Relaxed surfaces of SbO3H (P-1)

Miller indices refer to the conventional cell with roughly a = 5.3 Å, b = 5.3 Å, c = 5.1 Å, alpha = 67.4°, beta = 89.5°, gamma = 120.0°. A slab's termination, or an adsorbate's site, needn't be the most stable one. Unless it was free, the lattice is the bulk crystal's, which may come from another functional.

A (001) slab (6 H, 18 O and 6 Sb atoms), relaxed in r2SCAN+D4:
30
Lattice="5.4546 0 0 -2.7023 4.5669 0 0 0 27.2252" pbc="T T F"
H 2.464 0.015 7.674
O 0.109 2.027 7.945
O 2.451 3.637 7.916
O 2.886 0.845 7.954
Sb 4.683 0.632 8.995
Sb 1.743 2.213 9.055
O 3.545 1.984 10.023
O 0.85 0.82 10.08
O 1.278 3.768 10.203
H 3.772 2.322 10.957
H 1.645 4.068 11.682
O 1.872 1.025 12.539
O -1.332 2.633 12.45
O 1.894 4.421 12.607
Sb -1.76 4.216 13.553
Sb 3.469 1.195 13.672
O -0.185 0.99 14.618
O -0.164 4.386 14.686
O 3.04 2.778 14.775
H 0.063 1.343 15.543
H 3.391 3.089 16.268
O 0.431 1.643 17.023
O 3.561 0.024 17.145
O -1.836 3.427 17.202
Sb 5.183 0.212 18.23
Sb -0.034 3.198 18.17
O -0.742 1.774 19.31
O 1.599 3.384 19.28
O -1.177 4.566 19.271
H 1.947 0.829 19.551
